Relaxed structures: R-3m RbLaO2(10-14) on F-43m CdTe(110)

3 cells of RbLaO2(10-14) on 3 of CdTe(110), with [20-2-1] along [1-1-2]; the film is strained by +2.7% and +1.2% in the plane and −1.4% along its normal. The learned potential PET-MAD placed the film on the substrate, for up to three pairs of terminations. DFT then relaxed up to 6 Å on each side of the interface, with the rest of the substrate held and the rest of the film rigid, and the same atoms of each slab alone.

The interface (30 Cd, 21 La, 42 O, 21 Rb and 30 Te atoms), relaxed in r2SCAN+rVV10:
144
Lattice="4.6152 6.5269 0 -9.2304 6.5269 0 0 0 53.76" pbc="T T F"
Te -4.618 5.041 6.828
Te -0.002 5.041 6.828
Te -4.618 11.568 6.828
Cd -2.311 3.733 7.634
Cd 2.304 3.733 7.634
Cd -2.311 10.26 7.634
Cd -4.616 6.459 9.248
Cd -0.001 6.459 9.248
Cd -4.616 12.986 9.248
Te -6.926 8.105 9.376
Te -2.31 8.105 9.376
Te 2.305 8.106 9.376
Cd -2.308 3.264 11.639
Cd 2.308 3.264 11.639
Te -4.615 4.895 11.639
Te 0 4.895 11.639
Cd -2.308 9.79 11.639
Te -4.615 11.422 11.639
Cd 0 0 13.946
Te -2.308 1.632 13.946
Cd -4.615 6.527 13.946
Cd 0 6.527 13.946
Te -6.923 8.159 13.946
Te -2.308 8.159 13.946
Cd -2.308 3.264 16.254
Cd 2.308 3.264 16.254
Te -4.615 4.895 16.254
Te 0 4.895 16.254
Cd -2.308 9.79 16.254
Te -4.615 11.422 16.254
Cd 0 0 18.561
Te -2.308 1.632 18.561
Cd -4.615 6.527 18.561
Cd 0 6.527 18.561
Te -6.923 8.159 18.561
Te -2.308 8.159 18.561
Cd -2.308 3.264 20.869
Cd 2.308 3.263 20.869
Te -4.615 4.895 20.869
Te 0 4.895 20.869
Cd -2.308 9.79 20.869
Te -4.615 11.422 20.869
Cd 0 0 23.177
Te -2.308 1.632 23.177
Cd -4.615 6.527 23.177
Cd 0 6.527 23.177
Te -6.923 8.159 23.177
Te -2.308 8.159 23.177
Te -4.592 4.763 25.384
Te 0.019 4.867 25.448
Cd -2.213 3.13 25.541
Cd -6.828 9.835 25.46
Cd -2.431 9.857 25.456
Te -4.629 11.594 25.646
Cd -4.729 6.964 27.012
Cd -0.013 7.042 27.155
Te -2.415 8.274 27.801
Te -6.947 8.35 27.826
Te -2.337 1.807 27.954
Cd -9.199 6.552 28.188
O -4.625 12.521 30.241
Rb -3.066 4.807 30.582
Rb 0.009 2.769 30.706
Rb -6.193 6.766 30.873
La -3.974 10.114 30.877
La 2.143 5.955 30.976
La -0.843 8.156 31.021
O -1.633 10.373 30.96
O -0.236 5.677 31.111
O 1.49 8.195 31.089
O -3.398 7.815 31.194
O -6.427 10.123 31.222
O -4.098 10.081 33.223
O 2.083 5.737 33.29
O -1.048 7.862 33.332
La -0.432 5.464 33.537
Rb -8.844 6.615 33.482
La -3.507 7.626 33.539
La -6.56 9.835 33.533
Rb -2.703 2.259 33.636
Rb -5.785 4.376 33.598
O 0.208 3.096 33.744
O -2.852 5.268 33.757
O -5.974 7.431 33.758
O -0.537 5.298 35.986
O -3.614 7.473 35.986
O -6.691 9.649 35.986
La 0.074 2.909 36.207
La -3.003 5.085 36.207
Rb 2.377 6.175 36.206
La -6.08 7.261 36.207
Rb -0.7 8.351 36.206
Rb -3.777 10.526 36.206
O -2.395 2.695 36.425
O -5.472 4.871 36.425
O -8.549 7.046 36.425
O -0.054 2.717 38.638
O -3.131 4.893 38.638
O -6.208 7.069 38.638
La -2.52 2.505 38.858
La -5.597 4.68 38.858
Rb -0.217 5.771 38.858
La -8.674 6.856 38.858
Rb -3.293 7.946 38.858
Rb -6.37 10.122 38.858
O 2.703 6.642 39.077
O -0.374 8.817 39.077
O -3.45 10.993 39.077
O -2.648 2.313 41.289
O -5.725 4.488 41.289
O -8.802 6.664 41.289
Rb 0.266 3.19 41.509
Rb -2.81 5.366 41.509
La 2.578 6.451 41.51
Rb -5.887 7.542 41.509
La -0.498 8.627 41.51
La -3.575 10.803 41.51
O 0.11 6.237 41.728
O -2.967 8.413 41.728
O -6.044 10.588 41.728
O 2.459 6.289 43.954
O -0.618 8.464 43.954
O -3.695 10.64 43.954
Rb -2.348 2.764 44.122
Rb -5.424 4.94 44.122
Rb -8.501 7.116 44.122
La 0.01 6.091 44.195
La -3.066 8.267 44.195
La -6.143 10.443 44.195
O 0.607 3.668 44.389
O -2.47 5.843 44.389
O -5.546 8.019 44.389
O -0.14 5.874 46.542
O -3.216 8.05 46.542
O -6.293 10.226 46.542
La 0.424 3.416 46.698
La -2.653 5.591 46.698
La -5.729 7.767 46.698
O -1.943 3.324 46.804
O -5.019 5.5 46.804
O -8.096 7.675 46.804
Rb 2.765 6.726 46.981
Rb -0.312 8.901 46.981
Rb -3.389 11.077 46.981

The strained slab of R-3m RbLaO2(10-14) alone (21 La, 42 O and 21 Rb atoms), relaxed in r2SCAN+rVV10:
84
Lattice="4.6152 6.5269 0 -9.2304 6.5269 0 0 0 30.24" pbc="T T F"
Rb -0.104 2.673 7.038
Rb -3.181 4.848 7.038
Rb -6.258 7.024 7.038
O 1.533 8.245 7.161
O -1.543 10.42 7.161
O -4.62 12.596 7.161
La 2.234 5.975 7.273
La -0.842 8.151 7.273
La -3.919 10.326 7.273
O -0.26 5.707 7.42
O -3.337 7.882 7.42
O -6.414 10.058 7.42
O 2.067 5.737 9.574
O -1.01 7.913 9.574
O -4.087 10.089 9.574
La -0.419 5.485 9.79
La -3.496 7.661 9.79
La -6.572 9.836 9.79
Rb -2.696 2.269 9.852
Rb -5.773 4.445 9.852
Rb -8.85 6.621 9.852
O 0.213 3.116 10.01
O -2.864 5.291 10.01
O -5.94 7.467 10.01
O -0.526 5.325 12.248
O -3.603 7.501 12.248
O -6.679 9.676 12.248
La 0.085 2.937 12.469
La -2.991 5.112 12.469
Rb 2.388 6.203 12.469
La -6.068 7.288 12.469
Rb -0.688 8.378 12.469
Rb -3.765 10.554 12.469
O -2.384 2.722 12.688
O -5.46 4.898 12.688
O -8.537 7.074 12.688
O -0.043 2.745 14.9
O -3.119 4.92 14.9
O -6.196 7.096 14.9
La -2.508 2.532 15.12
La -5.585 4.708 15.12
Rb -0.205 5.798 15.12
La -8.662 6.883 15.12
Rb -3.282 7.974 15.12
Rb -6.359 10.149 15.12
O 2.715 6.669 15.339
O -0.362 8.845 15.339
O -3.439 11.02 15.339
O -2.636 2.34 17.551
O -5.713 4.516 17.551
O -8.79 6.691 17.551
Rb 0.278 3.218 17.772
Rb -2.799 5.393 17.772
La 2.59 6.479 17.772
Rb -5.876 7.569 17.772
La -0.487 8.654 17.772
La -3.564 10.83 17.772
O 0.121 6.264 17.991
O -2.956 8.44 17.991
O -6.033 10.616 17.991
O 2.47 6.316 20.216
O -0.607 8.492 20.216
O -3.684 10.667 20.216
Rb -2.336 2.792 20.384
Rb -5.413 4.968 20.384
Rb -8.49 7.143 20.384
La 0.022 6.119 20.457
La -3.055 8.294 20.457
La -6.132 10.47 20.457
O 0.619 3.695 20.652
O -2.458 5.871 20.652
O -5.535 8.046 20.652
O -0.128 5.902 22.805
O -3.205 8.077 22.805
O -6.282 10.253 22.805
La 0.436 3.443 22.961
La -2.641 5.619 22.961
La -5.718 7.794 22.961
O -1.931 3.351 23.066
O -5.008 5.527 23.066
O -8.085 7.703 23.066
Rb 2.776 6.753 23.243
Rb -0.3 8.929 23.243
Rb -3.377 11.104 23.243
